Relaxed structures from a DFT study of interstitial H in amorphous In-Ga-Zn oxide (In:Ga:Zn = 3:2:1)

They can include metastable forms and reference structures, such as a clean host or a free molecule. Learned potentials proposed many of the starting structures, and made any amorphous part.

A periodic cell (Ga24HIn36O102Zn12, charge +1), relaxed in HSE06:
175
Lattice="13.0718 0 0 0 13.0718 0 0 0 13.0718" pbc="T T T"
O 8.989 1.517 0.309
O 3.592 2.689 0.311
O 9.477 6.626 0.346
O 2.257 10.566 0.327
In 2.19 12.66 0.25
In 12.612 2.642 0.423
O 11.006 3.874 0.388
Ga 5.948 8.923 0.429
O 4.402 12.991 0.374
Ga 11.083 5.697 0.469
Zn 9.693 8.529 0.562
O 7.815 9.216 0.63
Zn 9.177 3.399 0.76
O 6.532 6.085 0.862
Ga 4.807 1.575 1.157
Ga 2.335 3.711 1.22
Ga 1.106 9.408 1.167
O 11.719 0.913 1.251
O 3.012 5.505 1.279
Ga 5.506 11.803 1.333
O 7.26 12.29 1.406
O 0.975 7.645 1.743
O 12.678 10.534 1.69
O 0.569 3.217 2.184
O 11.562 5.975 2.219
O 1.904 0.124 2.253
O 5.665 8.868 2.251
O 8.633 3.992 2.538
O 9.823 8.967 2.557
O 4.355 11.245 2.576
In 7.144 5.414 2.717
H 12.408 8.008 2.769
O 5.093 1.162 2.909
Ga 11.429 0.632 3.048
O 2.989 3.368 2.978
In 7.648 9.069 3.031
O 2.042 9.754 2.986
O 10.279 12.296 3.042
Zn 8.283 12.674 3.061
Ga 4.054 9.363 3.162
In 11.162 10.403 3.187
In 1.123 11.607 3.353
In 12.625 4.631 3.452
In 3.432 5.535 3.456
O 8.227 6.973 3.451
In 1.45 1.835 3.639
O 11.03 2.353 3.65
In 10.342 7.021 3.625
O 3.455 7.594 3.575
O 5.467 4.828 3.702
O 12.231 8.285 3.691
Ga 9.258 2.846 3.803
O 8.154 1.379 3.907
In 1.38 7.864 3.871
O 7.696 11.014 3.882
O 12.982 0.383 4.068
O 1.295 5.743 4.117
In 4.21 12.476 4.182
In 4.545 2.711 4.275
O 12.556 10.994 4.635
O 3.089 1.246 4.826
O 11.217 5.415 4.781
O 4.425 10.053 4.83
O 0.275 3.22 5.037
O 7.274 8.826 5.165
O 2.313 11.717 5.178
O 3.526 4.525 5.426
Ga 7.866 10.56 5.649
O 9.46 3.1 5.67
Zn 8.022 7.164 5.687
In 11.512 2.417 5.844
O 9.934 7.525 5.772
In 7.572 1.678 5.872
O 5.842 2.874 5.869
O 1.364 8.586 5.939
Zn 2.811 9.911 5.912
Ga 12.726 12.592 5.921
In 1.516 4.69 5.997
In 5.509 5.098 6.026
Zn 5.494 8.993 5.994
Zn 12.766 9.657 6.026
O 7.536 5.412 6.133
O 4.928 12.813 6.135
O 11.079 0.37 6.173
O 9.602 10.45 6.237
O 5.06 7.136 6.294
O 7.853 12.685 6.339
Ga 11.342 6.365 6.374
In 2.831 0.106 6.672
O 0.821 0.749 6.724
O 13.048 5.724 6.982
O 11.974 8.206 7.102
O 6.659 10.462 7.227
O 12.741 11.215 7.208
In 8.769 4.34 7.34
In 9.795 12.24 7.277
Ga 6.236 12.264 7.265
O 3.88 9.245 7.495
In 10.027 8.858 7.624
O 8.002 2.448 7.766
O 10.446 5.487 7.775
In 0.727 7.547 7.843
O 11.944 2.69 7.932
O 1.98 3.96 7.89
Ga 4.203 7.301 7.89
O 3.128 1.514 8.198
O 4.886 5.25 8.155
In 0.915 2.168 8.26
O 8.143 8.144 8.282
In 3.96 3.381 8.413
O 2.53 6.763 8.416
O 2.967 11.986 8.473
O 6.531 0.049 8.849
O 10.423 10.65 8.813
Ga 3.676 10.359 8.94
O 9.38 0.212 9.002
In 11.935 4.719 9.02
Ga 12.229 11.148 8.967
Ga 6.956 1.818 9.116
In 6.741 9.328 9.235
O 8.097 4.995 9.331
O 5.258 7.664 9.438
In 10.839 1.521 9.546
O 5.695 3.066 9.508
O 12.237 12.912 9.542
O 0.021 6.53 9.63
Zn 8.872 6.895 9.672
Ga 2.995 0.315 9.765
In 6.133 5.691 9.832
O 10.453 7.965 9.776
O 5.276 10.697 9.826
In 1.868 5.379 9.89
O 12.992 9.813 9.945
Zn 8.029 12.28 9.935
O 10.427 3.525 9.983
O 1.344 1.224 10.104
O 0.399 3.758 10.09
O 2.755 9.319 10.108
O 3.029 3.579 10.486
Zn 9.87 9.721 10.543
Ga 8.761 3.804 10.63
O 8.066 10.413 10.619
O 4.48 0.921 10.702
O 7.987 2.104 10.672
Zn 3.8 7.986 10.91
In 12.2 8.007 11.024
O 7.485 6.944 11.076
Ga 13.058 0.321 11.181
O 2.792 12.103 11.238
Ga 1.529 2.846 11.334
In 1.49 10.326 11.368
In 5.013 12.098 11.416
In 4.801 2.864 11.489
O 11.477 1.303 11.637
O 5.384 4.873 11.563
O 2.7 6.399 11.568
O 7.138 12.745 11.659
O 10.822 9.289 12.241
O 0.148 11.866 12.164
Ga 7.521 1.336 12.336
O 8.383 4.351 12.307
O 12.301 6.336 12.361
O 0.705 8.632 12.391
O 1.029 1.414 12.542
Ga 7.868 6.09 12.636
O 4.793 7.937 12.566
O 1.162 4.069 12.813
In 8.005 11.159 12.815
O 10.007 11.854 12.797
O 5.709 10.68 12.895
Ga 10.472 0.516 13.028
In 4.542 5.96 13.036
Zn 11.746 10.861 12.992
O 6.125 2.209 13.065
In 1.199 6.542 13.061

A periodic cell (Ga24HIn36O102Zn12, charge +1), relaxed in r2SCAN:
175
Lattice="13.0718 0 0 0 13.0718 0 0 0 13.0718" pbc="T T T"
In 2.204 12.649 0.229
O 8.983 1.474 0.324
O 3.594 2.704 0.309
O 10.965 3.839 0.325
H 12.306 7.316 0.285
O 2.268 10.531 0.291
In 12.611 2.633 0.416
O 9.422 6.64 0.366
Ga 5.922 8.901 0.449
O 4.412 12.992 0.352
Ga 10.901 5.604 0.643
Zn 9.692 8.543 0.589
Zn 9.111 3.346 0.746
O 7.797 9.187 0.651
O 6.538 6.106 0.88
O 11.725 0.899 1.24
Ga 4.806 1.574 1.156
Ga 2.329 3.714 1.226
Ga 1.109 9.41 1.172
O 3.022 5.521 1.268
Ga 5.499 11.799 1.333
O 7.257 12.3 1.397
O 12.684 10.535 1.643
O 0.92 7.629 1.672
O 1.921 0.174 2.211
O 0.571 3.244 2.166
O 11.5 5.941 2.313
O 5.627 8.823 2.271
O 8.631 3.997 2.505
O 9.825 9.001 2.532
O 4.305 11.23 2.536
In 7.175 5.462 2.756
O 5.112 1.153 2.905
Ga 11.429 0.643 3.047
O 2.992 3.399 2.983
In 7.645 9.072 3.029
O 1.99 9.764 2.958
O 10.293 12.286 3.04
Zn 8.308 12.667 3.045
Ga 3.997 9.34 3.156
In 11.236 10.367 3.212
In 1.164 11.667 3.336
In 12.583 4.592 3.511
In 3.391 5.58 3.491
O 8.292 7 3.483
In 1.47 1.87 3.648
O 11.046 2.414 3.601
O 3.308 7.627 3.597
O 5.459 4.85 3.7
In 10.465 7.17 3.728
Ga 9.256 2.859 3.781
In 1.147 7.889 3.825
O 8.164 1.377 3.884
O 7.629 11.046 3.868
O 12.99 0.475 4.051
O 1.239 5.759 4.134
O 12.141 8.497 4.099
In 4.274 12.422 4.198
In 4.554 2.712 4.272
O 12.633 11.114 4.611
O 3.107 1.243 4.827
O 4.421 10.06 4.812
O 11.246 5.449 4.884
O 0.298 3.233 5.082
O 7.272 8.842 5.165
O 2.356 11.706 5.154
O 3.507 4.539 5.441
O 9.454 3.105 5.646
Ga 7.862 10.588 5.635
Zn 8.001 7.164 5.669
In 11.513 2.431 5.831
In 7.577 1.656 5.863
O 5.823 2.863 5.912
O 9.889 7.529 5.863
Zn 12.602 9.548 5.87
Zn 2.774 9.865 5.865
Ga 12.691 12.576 5.896
In 1.499 4.769 6.046
In 5.513 5.105 6.002
O 1.319 8.607 5.986
Zn 5.498 9.022 5.998
O 11.049 0.399 6.107
O 7.546 5.393 6.084
O 9.606 10.443 6.208
O 4.962 12.821 6.151
O 5.079 7.147 6.258
O 7.865 12.659 6.338
Ga 11.342 6.405 6.468
In 2.833 0.077 6.65
O 0.804 0.675 6.745
O 13.037 5.723 7.13
O 12.464 11.162 7.138
O 11.937 8.182 7.212
O 6.666 10.441 7.243
In 8.775 4.335 7.321
Ga 6.254 12.244 7.29
In 9.846 12.221 7.262
O 3.891 9.231 7.456
In 9.977 8.866 7.633
O 8.044 2.417 7.763
O 10.404 5.522 7.849
Ga 4.199 7.295 7.85
O 11.937 2.687 7.929
O 2.008 3.943 7.902
In 0.736 7.662 7.92
O 4.877 5.246 8.132
O 3.128 1.484 8.179
In 0.915 2.146 8.241
In 4.016 3.33 8.329
O 2.522 6.741 8.346
O 8.119 8.09 8.295
O 2.945 11.956 8.461
O 6.546 0.016 8.881
Ga 3.675 10.334 8.906
O 10.352 10.617 8.886
Ga 12.172 11.123 8.94
O 9.377 0.197 8.988
In 11.957 4.719 9.002
Ga 6.997 1.786 9.115
O 8.089 4.961 9.324
In 6.734 9.286 9.253
O 5.24 7.642 9.419
In 10.829 1.523 9.538
O 5.729 3.048 9.479
O 12.225 12.888 9.52
Zn 8.893 6.823 9.639
Ga 2.998 0.293 9.748
O 0.052 6.519 9.746
In 1.918 5.331 9.814
In 6.131 5.675 9.804
O 10.434 7.929 9.828
O 13.04 9.786 9.841
O 5.259 10.663 9.822
Zn 8.072 12.228 9.931
O 10.448 3.532 10.012
O 2.739 9.262 10.049
O 1.347 1.198 10.092
O 0.404 3.734 10.089
O 3.055 3.542 10.467
Ga 8.769 3.794 10.636
Zn 9.824 9.664 10.595
O 4.488 0.904 10.678
O 8.014 2.082 10.683
O 8.039 10.377 10.657
Zn 3.824 7.977 10.886
In 12.228 8.062 10.943
O 7.479 6.952 11.05
Ga 13.06 0.306 11.153
O 2.801 12.082 11.221
Ga 1.547 2.842 11.323
In 1.513 10.309 11.334
In 5.03 12.079 11.399
In 4.821 2.842 11.465
O 2.797 6.342 11.501
O 11.488 1.297 11.634
O 5.467 4.835 11.568
O 7.147 12.719 11.64
O 0.153 11.846 12.132
Ga 7.518 1.298 12.336
O 8.386 4.357 12.311
O 0.748 8.557 12.308
O 10.856 9.26 12.262
O 1.041 1.433 12.532
Ga 7.835 6.095 12.615
O 4.771 7.923 12.564
O 12.226 6.562 12.736
O 1.164 4.132 12.794
In 7.995 11.132 12.823
O 10.008 11.833 12.758
O 5.702 10.66 12.9
Ga 10.478 0.493 13.017
In 4.596 5.921 13.031
Zn 11.741 10.871 12.999
O 6.138 2.203 13.066
In 1.395 6.496 13.053

A periodic cell (Ga24HIn36O102Zn12, charge +1), relaxed in HSE06:
175
Lattice="13.0718 0 0 0 13.0718 0 0 0 13.0718" pbc="T T T"
H 12.301 7.352 0.194
In 2.182 12.64 0.231
O 8.975 1.482 0.293
O 3.583 2.698 0.313
O 10.984 3.847 0.339
O 2.255 10.533 0.293
In 12.614 2.637 0.449
O 9.44 6.63 0.361
O 4.396 12.985 0.365
Ga 5.93 8.921 0.452
Ga 10.934 5.615 0.634
Zn 9.685 8.54 0.575
O 7.8 9.21 0.643
Zn 9.13 3.346 0.749
O 6.558 6.056 0.889
Ga 4.795 1.569 1.149
O 11.699 0.915 1.238
Ga 2.338 3.724 1.231
Ga 1.102 9.41 1.173
O 3.05 5.518 1.27
Ga 5.496 11.801 1.337
O 7.255 12.278 1.411
O 12.674 10.514 1.629
O 0.954 7.629 1.671
O 1.895 0.152 2.207
O 0.571 3.243 2.184
O 11.523 5.944 2.305
O 5.641 8.837 2.271
O 8.625 3.972 2.519
O 9.832 8.989 2.533
O 4.333 11.236 2.568
In 7.183 5.441 2.768
O 5.09 1.165 2.9
Ga 11.437 0.622 3.045
O 2.984 3.404 2.987
In 7.655 9.059 3.031
O 1.993 9.766 2.957
O 10.314 12.261 3.04
Zn 8.323 12.639 3.059
Ga 4.006 9.338 3.164
In 11.253 10.351 3.196
In 1.177 11.656 3.356
In 12.602 4.613 3.514
In 3.403 5.582 3.496
O 8.303 6.985 3.471
In 1.459 1.861 3.643
O 11.037 2.371 3.623
O 3.312 7.622 3.575
O 5.46 4.872 3.706
In 10.482 7.175 3.712
Ga 9.261 2.837 3.792
In 1.164 7.882 3.815
O 8.173 1.359 3.896
O 7.667 11.009 3.883
O 12.994 0.466 4.054
O 1.253 5.756 4.138
O 12.157 8.493 4.081
In 4.257 12.45 4.194
In 4.539 2.718 4.262
O 12.634 11.109 4.602
O 3.096 1.247 4.818
O 4.412 10.033 4.821
O 11.251 5.473 4.854
O 0.281 3.226 5.072
O 7.262 8.813 5.161
O 2.371 11.711 5.159
O 3.507 4.535 5.437
Zn 8.025 7.139 5.638
Ga 7.857 10.544 5.646
O 9.468 3.096 5.656
In 11.514 2.398 5.83
O 5.84 2.87 5.85
In 7.568 1.665 5.854
O 9.897 7.534 5.862
Zn 12.624 9.534 5.861
Zn 2.78 9.861 5.882
Ga 12.708 12.552 5.91
In 1.502 4.724 6.029
In 5.504 5.092 6.018
O 1.334 8.58 5.965
Zn 5.487 8.984 5.988
O 7.531 5.39 6.106
O 4.953 12.822 6.136
O 11.074 0.371 6.152
O 9.587 10.444 6.242
O 5.052 7.124 6.28
O 7.858 12.682 6.335
Ga 11.335 6.395 6.451
In 2.846 0.084 6.656
O 0.823 0.668 6.736
O 13.041 5.699 7.086
O 12.57 11.131 7.14
O 11.946 8.164 7.201
O 6.657 10.453 7.228
In 8.767 4.332 7.322
In 9.805 12.23 7.261
Ga 6.252 12.255 7.269
O 3.883 9.229 7.484
In 9.996 8.864 7.641
O 7.998 2.438 7.747
O 10.421 5.48 7.817
In 0.743 7.589 7.845
O 11.96 2.668 7.925
O 1.976 3.932 7.902
Ga 4.2 7.295 7.877
O 4.88 5.235 8.15
O 3.127 1.495 8.183
In 0.92 2.123 8.229
O 8.129 8.137 8.322
In 3.964 3.358 8.394
O 2.525 6.743 8.385
O 2.965 11.972 8.469
O 6.537 0.032 8.857
Ga 3.674 10.344 8.924
O 10.384 10.633 8.859
Ga 12.196 11.139 8.923
O 9.379 0.201 8.987
In 11.957 4.697 8.981
Ga 6.963 1.803 9.103
In 6.731 9.318 9.247
O 8.087 4.971 9.324
O 5.256 7.645 9.43
In 10.838 1.508 9.527
O 5.691 3.043 9.493
O 12.244 12.902 9.508
O 0.032 6.535 9.699
Zn 8.869 6.861 9.665
Ga 2.991 0.305 9.756
In 6.13 5.673 9.819
O 10.437 7.946 9.81
O 5.264 10.681 9.828
In 1.885 5.364 9.851
O 13.027 9.839 9.897
Zn 8.045 12.259 9.934
O 10.438 3.51 9.974
O 1.342 1.225 10.095
O 0.391 3.788 10.12
O 2.763 9.297 10.098
O 3.031 3.565 10.484
Ga 8.77 3.788 10.616
Zn 9.837 9.695 10.575
O 8.045 10.4 10.648
O 4.474 0.907 10.694
O 7.985 2.093 10.663
Zn 3.835 7.981 10.904
In 12.238 8.083 10.903
O 7.476 6.923 11.074
Ga 13.055 0.319 11.153
O 2.787 12.099 11.233
Ga 1.519 2.868 11.332
In 1.503 10.316 11.353
In 5.011 12.087 11.411
In 4.797 2.847 11.476
O 2.775 6.364 11.516
O 11.468 1.28 11.614
O 5.429 4.839 11.565
O 7.127 12.729 11.651
O 10.852 9.258 12.244
O 0.161 11.876 12.151
Ga 7.505 1.318 12.318
O 8.408 4.342 12.298
O 0.722 8.562 12.314
O 1.013 1.461 12.528
Ga 7.854 6.067 12.629
O 4.801 7.914 12.577
O 12.236 6.562 12.702
O 1.163 4.148 12.822
In 7.99 11.151 12.822
O 9.999 11.838 12.766
O 5.692 10.671 12.902
Ga 10.469 0.499 13.005
In 4.619 5.928 13.05
Zn 11.738 10.868 12.981
O 6.117 2.197 13.055
In 1.395 6.501 13.066

A periodic cell (Ga24HIn36O102Zn12, charge -1), relaxed in r2SCAN:
175
Lattice="13.0718 0 0 0 13.0718 0 0 0 13.0718" pbc="T T T"
O 6.127 2.181 0
In 2.148 12.677 0.223
O 8.986 1.507 0.338
O 3.593 2.696 0.333
O 4.392 12.977 0.343
In 12.622 2.663 0.442
O 9.481 6.633 0.383
Ga 5.959 8.882 0.449
O 2.199 10.613 0.375
O 10.994 3.878 0.455
Ga 11.084 5.705 0.565
Zn 9.717 8.527 0.647
O 7.823 9.204 0.687
Zn 9.158 3.397 0.772
O 6.57 6.051 0.903
Ga 4.795 1.552 1.158
Ga 2.338 3.736 1.239
Ga 1.064 9.421 1.177
O 11.733 0.911 1.252
O 3.008 5.536 1.283
Ga 5.497 11.793 1.314
O 7.256 12.302 1.409
O 1.033 7.654 1.727
O 12.654 10.563 1.67
O 1.927 0.232 2.224
O 0.58 3.281 2.198
O 11.585 6.004 2.301
O 5.633 8.838 2.269
O 8.621 3.98 2.545
O 4.313 11.25 2.532
O 9.833 9.016 2.58
In 7.194 5.461 2.787
O 5.114 1.161 2.913
O 3.002 3.433 2.999
In 7.655 9.074 3.045
O 2.002 9.8 3.009
Ga 11.44 0.654 3.06
O 10.299 12.299 3.066
Zn 8.312 12.666 3.059
Ga 4.003 9.372 3.154
In 11.247 10.385 3.254
In 1.173 11.706 3.332
In 12.622 4.656 3.545
In 3.39 5.61 3.511
O 8.316 7.006 3.503
O 11.055 2.41 3.629
In 1.462 1.921 3.689
O 5.463 4.862 3.715
In 10.5 7.181 3.732
O 3.353 7.662 3.661
Ga 9.274 2.859 3.81
O 8.179 1.373 3.902
In 1.177 7.945 3.868
O 7.645 11.046 3.893
O 12.998 0.491 4.064
O 12.157 8.529 4.13
O 1.259 5.825 4.21
In 4.297 12.458 4.186
In 4.561 2.748 4.27
O 12.659 11.134 4.652
O 3.12 1.29 4.839
O 4.476 10.1 4.797
O 11.25 5.501 4.896
O 0.327 3.284 5.108
O 2.399 11.756 5.133
O 7.295 8.835 5.18
O 3.515 4.575 5.468
O 9.477 3.108 5.676
Zn 8.049 7.166 5.705
Ga 7.883 10.577 5.659
In 11.556 2.45 5.845
Zn 2.811 9.905 5.817
In 7.59 1.66 5.876
O 5.85 2.872 5.894
O 9.932 7.56 5.903
Zn 12.607 9.545 5.907
Ga 12.686 12.575 5.934
In 5.535 5.093 6.029
O 1.346 8.705 6.031
Zn 5.509 8.996 5.971
O 11.052 0.41 6.12
O 7.576 5.385 6.071
O 4.99 12.859 6.142
In 1.533 4.925 6.163
O 9.627 10.443 6.223
O 5.137 7.124 6.287
O 7.882 12.67 6.351
Ga 11.389 6.425 6.526
In 2.848 0.12 6.639
O 0.804 0.686 6.748
O 12.913 5.535 7.192
O 12.429 11.17 7.196
In 8.783 4.338 7.347
O 12.02 8.177 7.278
O 6.693 10.459 7.253
In 9.852 12.227 7.278
Ga 6.261 12.252 7.287
O 3.986 9.222 7.376
In 10.016 8.855 7.674
O 8.035 2.419 7.777
Ga 4.159 7.27 7.83
O 2.02 3.922 7.927
O 10.333 5.608 7.916
O 11.909 2.665 7.955
O 2.444 6.639 8.089
O 3.133 1.489 8.193
In 0.893 2.173 8.238
O 4.897 5.242 8.17
In 0.862 8.091 8.222
O 8.093 8.1 8.291
In 4.003 3.344 8.388
O 2.939 11.969 8.416
Ga 3.582 10.296 8.809
O 6.537 0 8.893
O 10.283 10.637 8.907
O 9.36 0.21 9.002
In 11.952 4.787 9.02
Ga 12.108 11.129 9.007
Ga 7.001 1.77 9.132
In 6.671 9.28 9.228
O 8.021 4.943 9.328
In 10.809 1.55 9.548
O 5.713 2.997 9.506
O 5.123 7.662 9.453
O 2.295 9.153 9.483
O 12.191 12.903 9.531
Zn 8.891 6.788 9.588
Ga 2.971 0.286 9.735
O 0.1 6.64 9.714
In 1.892 5.405 9.782
O 10.398 7.934 9.839
O 5.14 10.619 9.781
In 6.095 5.741 9.872
O 12.879 9.768 9.939
Zn 8.069 12.217 9.941
O 10.421 3.565 9.999
O 1.324 1.219 10.083
O 0.396 3.785 10.091
O 3.045 3.571 10.483
Ga 8.743 3.809 10.642
Zn 9.767 9.639 10.608
O 4.452 0.872 10.7
O 8.022 2.078 10.695
O 7.977 10.367 10.654
Zn 3.719 8.127 10.964
O 7.521 6.934 11.059
In 12.134 7.976 11.095
Ga 13.045 0.308 11.156
O 2.75 12.067 11.182
Ga 1.525 2.871 11.315
In 1.574 10.222 11.304
In 4.977 12.024 11.387
In 4.799 2.817 11.479
O 2.729 6.435 11.499
O 11.477 1.32 11.639
O 5.429 4.81 11.584
H 3.423 9.572 11.616
O 7.129 12.717 11.649
O 0.146 11.829 12.098
O 8.386 4.353 12.324
O 10.779 9.288 12.286
Ga 7.523 1.296 12.351
O 12.288 6.307 12.42
O 0.674 8.64 12.387
O 1.023 1.424 12.523
O 4.995 7.814 12.487
Ga 7.88 6.103 12.647
O 1.18 4.085 12.81
In 8.003 11.137 12.829
O 10.004 11.863 12.762
O 5.719 10.647 12.898
Ga 10.479 0.52 13.029
In 1.225 6.54 13.037
Zn 11.751 10.865 12.974
In 4.576 5.91 13.051

A periodic cell (Ga24HIn36O102Zn12, charge -1), relaxed in HSE06:
175
Lattice="13.0718 0 0 0 13.0718 0 0 0 13.0718" pbc="T T T"
In 4.62 5.88 0.047
In 2.103 12.612 0.208
O 8.977 1.5 0.305
O 3.587 2.703 0.333
O 2.232 10.545 0.289
O 4.364 12.958 0.343
O 9.475 6.613 0.411
In 12.623 2.668 0.461
O 11.007 3.88 0.468
Ga 5.961 8.909 0.481
Ga 11.087 5.705 0.566
Zn 9.689 8.515 0.662
O 7.814 9.23 0.694
Zn 9.173 3.377 0.779
O 6.593 5.983 0.932
Ga 4.769 1.535 1.141
Ga 1.087 9.404 1.145
O 11.703 0.932 1.245
Ga 2.346 3.744 1.25
O 3.06 5.513 1.326
Ga 5.494 11.796 1.304
O 7.256 12.272 1.41
O 12.67 10.527 1.636
O 1.05 7.641 1.708
O 1.897 0.174 2.198
O 0.576 3.269 2.209
O 11.586 5.999 2.3
O 5.657 8.838 2.298
O 8.623 3.948 2.561
O 9.832 9.006 2.603
O 4.353 11.239 2.557
In 7.214 5.433 2.818
O 5.092 1.155 2.895
Ga 11.454 0.623 3.048
O 2.987 3.406 3.009
O 2.017 9.795 2.979
In 7.664 9.068 3.066
O 10.324 12.264 3.057
Zn 8.326 12.635 3.066
Ga 4.014 9.359 3.168
In 11.284 10.363 3.217
In 1.192 11.681 3.364
In 12.636 4.666 3.531
In 3.408 5.604 3.522
O 8.329 6.989 3.507
O 3.355 7.649 3.643
In 1.455 1.892 3.664
O 11.048 2.357 3.652
O 5.469 4.866 3.722
In 10.517 7.186 3.727
Ga 9.279 2.824 3.821
In 1.194 7.925 3.834
O 8.185 1.348 3.918
O 7.653 11.025 3.911
O 13.007 0.475 4.058
O 12.176 8.525 4.105
O 1.275 5.801 4.18
In 4.292 12.458 4.181
In 4.548 2.731 4.253
O 12.661 11.127 4.654
O 3.107 1.271 4.814
O 4.466 10.066 4.817
O 11.294 5.532 4.885
O 0.303 3.273 5.095
O 2.417 11.738 5.146
O 7.29 8.814 5.19
O 3.514 4.57 5.464
O 9.492 3.092 5.685
Zn 8.07 7.142 5.676
Ga 7.869 10.55 5.67
In 11.554 2.406 5.839
O 5.856 2.873 5.832
Zn 2.821 9.872 5.85
In 7.577 1.674 5.872
O 9.939 7.567 5.909
Zn 12.636 9.536 5.898
In 5.538 5.069 6.03
O 1.362 8.641 5.971
Zn 5.5 8.962 5.98
Ga 12.709 12.538 5.97
In 1.512 4.841 6.106
O 7.575 5.373 6.085
O 4.999 12.878 6.108
O 11.085 0.377 6.177
O 9.604 10.455 6.242
O 5.135 7.093 6.306
O 7.869 12.704 6.359
Ga 11.412 6.453 6.508
In 2.873 0.129 6.633
O 0.831 0.676 6.733
O 13.024 5.698 7.173
O 6.678 10.483 7.242
O 12.551 11.135 7.229
In 8.799 4.347 7.349
O 12.005 8.215 7.276
In 9.799 12.244 7.279
Ga 6.247 12.272 7.274
O 3.992 9.187 7.435
In 10.004 8.871 7.678
O 7.981 2.464 7.761
O 10.409 5.544 7.848
O 11.962 2.683 7.933
O 1.98 3.923 7.912
Ga 4.219 7.246 7.878
In 0.877 7.941 8.076
O 3.136 1.518 8.18
In 0.917 2.143 8.222
O 4.933 5.224 8.176
O 2.529 6.651 8.248
O 8.084 8.155 8.331
In 3.951 3.386 8.434
O 3.044 12.017 8.394
Ga 3.498 10.284 8.831
O 6.534 0.026 8.873
O 10.285 10.682 8.855
O 9.366 0.246 8.998
In 11.991 4.792 8.984
Ga 12.112 11.162 9.007
Ga 6.971 1.799 9.122
In 6.653 9.335 9.225
O 8.059 4.979 9.338
O 1.939 9.403 9.255
In 10.838 1.554 9.529
O 5.675 3.006 9.521
O 5.171 7.639 9.498
O 12.22 12.948 9.521
Ga 2.978 0.298 9.726
O 0.078 6.663 9.706
Zn 8.836 6.877 9.671
O 10.392 7.964 9.826
O 5.097 10.611 9.783
O 10.43 3.556 9.947
In 1.87 5.439 9.852
In 6.112 5.697 9.892
Zn 8.059 12.261 9.945
O 1.338 1.249 10.082
O 0.394 3.849 10.125
O 12.624 9.988 10.281
O 3.031 3.597 10.496
Ga 8.771 3.805 10.625
Zn 9.828 9.714 10.597
O 7.997 10.397 10.641
O 4.439 0.873 10.715
O 7.993 2.1 10.679
Zn 3.806 8.038 11.036
O 7.486 6.902 11.12
In 12.117 7.99 11.098
Ga 13.051 0.351 11.161
O 2.732 12.054 11.155
Ga 1.51 2.91 11.33
H 3.37 9.54 11.267
In 1.501 10.221 11.254
In 4.948 12.019 11.383
In 4.777 2.817 11.488
O 2.727 6.426 11.542
O 11.462 1.328 11.621
O 5.401 4.81 11.601
O 7.107 12.724 11.653
O 0.186 11.946 12.206
Ga 7.508 1.31 12.33
O 8.421 4.331 12.313
O 10.744 9.271 12.317
O 12.271 6.322 12.419
O 0.692 8.606 12.363
O 1.008 1.492 12.514
O 4.946 7.811 12.61
Ga 7.893 6.058 12.678
O 10.004 11.867 12.729
O 1.184 4.133 12.843
In 8.004 11.149 12.814
O 5.701 10.647 12.89
Zn 11.768 10.851 12.915
Ga 10.477 0.521 13.005
In 1.207 6.535 13.032
O 6.103 2.165 13.061
